Relaxed structures: F-43m ZnTe(110) on R-3m NaScO2(10-14)

3 cells of ZnTe(110) on 4 of NaScO2(10-14), with [001] along [1-210]; the film is strained by +3.7% and +0.3% in the plane and −1.5% along its normal. The learned potential PET-MAD placed the film on the substrate, for up to three pairs of terminations. DFT then relaxed up to 6 Å on each side of the interface, with the rest of the substrate held and the rest of the film rigid, and the same atoms of each slab alone.

The interface (32 Na, 64 O, 32 Sc, 27 Te and 27 Zn atoms), relaxed in r2SCAN+rVV10:
182
Lattice="6.31 0 0 0 12.9512 0 0 0 50.4" pbc="T T F"
Na 1.578 2.211 7.232
Na 4.733 2.211 7.232
Na 1.578 8.687 7.232
Na 4.733 8.687 7.232
O 3.153 4.053 7.268
O 6.308 4.053 7.268
O 3.153 10.529 7.268
O 6.308 10.529 7.268
O 0.001 0.351 7.49
O 3.156 0.351 7.49
Sc 1.576 5.35 7.462
Sc 4.731 5.35 7.462
O 0.001 6.827 7.49
O 3.156 6.827 7.49
Sc 1.576 11.825 7.462
Sc 4.731 11.825 7.462
O 1.577 5.541 9.487
O 4.732 5.541 9.487
O 1.577 12.017 9.487
O 4.732 12.017 9.487
Sc 3.154 0.523 9.581
Sc 6.309 0.523 9.581
Na 3.154 3.714 9.619
Na 6.309 3.714 9.619
Sc 3.154 6.999 9.581
Sc 6.309 6.999 9.581
Na 3.154 10.19 9.619
Na 6.309 10.19 9.619
O 1.578 1.916 9.739
O 4.733 1.916 9.739
O 1.578 8.392 9.739
O 4.733 8.392 9.739
O 0 0.598 11.724
O 3.155 0.598 11.724
O 0 7.073 11.724
O 3.155 7.073 11.724
Sc 1.577 2.028 11.852
Sc 4.732 2.028 11.852
Na 1.577 5.265 11.852
Na 4.732 5.265 11.852
Sc 1.577 8.503 11.852
Sc 4.732 8.503 11.852
Na 1.577 11.741 11.852
Na 4.732 11.741 11.852
O 0 3.458 11.981
O 3.155 3.458 11.981
O 0 9.933 11.981
O 3.155 9.933 11.981
O 1.577 2.135 13.982
O 4.732 2.135 13.982
O 1.577 8.61 13.982
O 4.732 8.61 13.982
Na 0 0.327 14.111
Na 3.155 0.327 14.111
Sc 0 3.565 14.111
Sc 3.155 3.565 14.111
Na 0 6.803 14.111
Na 3.155 6.803 14.111
Sc 0 10.04 14.111
Sc 3.155 10.04 14.111
O 1.577 4.995 14.24
O 4.732 4.995 14.24
O 1.577 11.47 14.24
O 4.732 11.47 14.24
O 0 3.672 16.241
O 3.155 3.672 16.241
O 0 10.147 16.241
O 3.155 10.147 16.241
Na 1.577 1.864 16.37
Na 4.732 1.864 16.37
Sc 1.577 5.102 16.37
Sc 4.732 5.102 16.37
Na 1.577 8.34 16.37
Na 4.732 8.34 16.37
Sc 1.577 11.577 16.37
Sc 4.732 11.577 16.37
O 0 0.056 16.498
O 3.155 0.056 16.498
O 0 6.532 16.498
O 3.155 6.532 16.498
O 1.577 5.209 18.5
O 4.732 5.209 18.5
O 1.577 11.685 18.5
O 4.732 11.685 18.5
Sc 3.158 0.165 18.62
Sc 6.306 0.164 18.623
Na 3.157 3.398 18.635
Na 6.309 3.397 18.631
Sc 0 6.638 18.632
Sc 3.154 6.637 18.63
Na 3.157 9.855 18.639
Na 6.306 9.855 18.633
O 1.578 1.593 18.763
O 4.732 1.584 18.763
O 1.578 8.043 18.766
O 4.73 8.041 18.768
O 0.006 0.278 20.734
O 3.148 0.278 20.738
Na 4.737 4.932 20.839
O 3.159 6.705 20.77
O 6.305 6.709 20.761
Na 1.58 11.408 20.84
Sc 1.58 1.657 20.884
Sc 4.73 1.656 20.92
Na 1.576 4.931 20.907
Sc 1.573 8.127 20.917
Sc 4.732 8.121 20.928
Na 4.723 11.411 20.862
O 3.157 9.563 20.999
O 6.3 9.569 20.978
O 3.176 3.125 21.081
O 6.29 3.144 21.062
O 1.553 1.776 22.974
O 4.754 1.781 22.983
O 1.564 8.31 22.979
O 4.739 8.291 23.008
Sc 6.308 9.784 23.006
Sc 0.045 3.201 23.098
Sc 3.109 3.168 23.147
Sc 3.14 9.783 23.053
O 1.556 11.09 23.101
O 1.597 4.527 23.234
Na 3.123 6.476 23.204
O 4.734 11.084 23.167
Na 0.005 12.882 23.243
Na 3.137 12.886 23.291
Na 0.087 6.492 23.469
O 4.778 4.454 23.83
Zn 4.442 4.472 25.764
Te 3.016 2.198 26.137
Te 2.901 6.577 26.17
Te 2.995 10.813 26.183
Zn 4.244 0.036 26.766
Zn 4.227 8.65 26.813
Te 6.098 4.373 28.045
Zn 1.444 2.338 28.229
Te 6.284 0.076 28.315
Zn 1.443 6.392 28.315
Te 6.274 8.639 28.346
Zn 1.449 10.823 28.305
Zn 4.646 4.351 30.301
Zn 4.594 0.074 30.392
Te 3.028 2.229 30.367
Te 3.05 6.492 30.403
Zn 4.584 8.666 30.406
Te 3.059 10.845 30.406
Te 6.194 0.045 32.494
Zn 1.444 2.203 32.495
Te 6.194 4.362 32.494
Zn 1.444 6.52 32.495
Te 6.194 8.68 32.494
Zn 1.444 10.837 32.495
Zn 4.599 0.044 34.614
Te 3.039 2.204 34.613
Zn 4.599 4.361 34.614
Te 3.039 6.521 34.613
Zn 4.599 8.678 34.614
Te 3.039 10.838 34.613
Te 6.194 0.045 36.731
Zn 1.444 2.203 36.732
Te 6.194 4.362 36.731
Zn 1.444 6.52 36.732
Te 6.194 8.68 36.731
Zn 1.444 10.837 36.732
Zn 4.588 0.051 38.824
Zn 4.588 4.368 38.824
Zn 4.588 8.685 38.824
Te 3.026 2.211 38.858
Te 3.026 6.528 38.858
Te 3.026 10.845 38.858
Te 6.203 0.058 40.943
Te 6.203 4.375 40.943
Te 6.203 8.692 40.943
Zn 1.454 2.216 41.028
Zn 1.454 6.533 41.028
Zn 1.454 10.85 41.028
Zn 4.136 0.057 42.509
Zn 4.136 4.375 42.509
Zn 4.136 8.691 42.509
Te 2.903 2.217 43.225
Te 2.903 6.534 43.225
Te 2.903 10.851 43.225

The strained slab of F-43m ZnTe(110) alone (27 Te and 27 Zn atoms), relaxed in r2SCAN+rVV10:
54
Lattice="6.31 0 0 0 12.9512 0 0 0 30.24" pbc="T T F"
Te 2.895 2.21 6.509
Te 2.897 6.527 6.51
Te 2.896 10.845 6.51
Zn 4.127 0.051 7.224
Zn 4.127 4.367 7.225
Zn 4.127 8.685 7.224
Zn 1.446 2.209 8.707
Zn 1.446 6.526 8.707
Zn 1.446 10.844 8.707
Te 6.196 0.051 8.791
Te 6.196 4.369 8.791
Te 6.196 8.685 8.791
Zn 4.58 0.044 10.908
Te 3.017 2.204 10.875
Zn 4.58 4.361 10.909
Te 3.018 6.521 10.875
Zn 4.58 8.679 10.909
Te 3.017 10.839 10.874
Te 6.188 0.039 13
Zn 1.438 2.196 13.001
Te 6.188 4.356 13
Zn 1.438 6.513 13.001
Te 6.188 8.673 13
Zn 1.438 10.831 13.001
Zn 4.593 0.038 15.12
Te 3.033 2.197 15.119
Zn 4.593 4.355 15.12
Te 3.033 6.514 15.119
Zn 4.593 8.672 15.12
Te 3.033 10.832 15.119
Te 6.188 0.039 17.238
Zn 1.438 2.196 17.239
Te 6.188 4.356 17.238
Zn 1.438 6.513 17.239
Te 6.188 8.673 17.238
Zn 1.438 10.831 17.239
Zn 4.582 0.044 19.33
Zn 4.582 4.362 19.33
Zn 4.582 8.679 19.33
Te 3.02 2.204 19.364
Te 3.02 6.521 19.364
Te 3.02 10.838 19.364
Te 6.197 0.052 21.45
Te 6.197 4.369 21.45
Te 6.197 8.686 21.45
Zn 1.448 2.21 21.534
Zn 1.448 6.527 21.534
Zn 1.448 10.844 21.534
Zn 4.13 0.051 23.016
Zn 4.13 4.368 23.016
Zn 4.13 8.685 23.016
Te 2.897 2.211 23.731
Te 2.897 6.528 23.731
Te 2.897 10.845 23.731
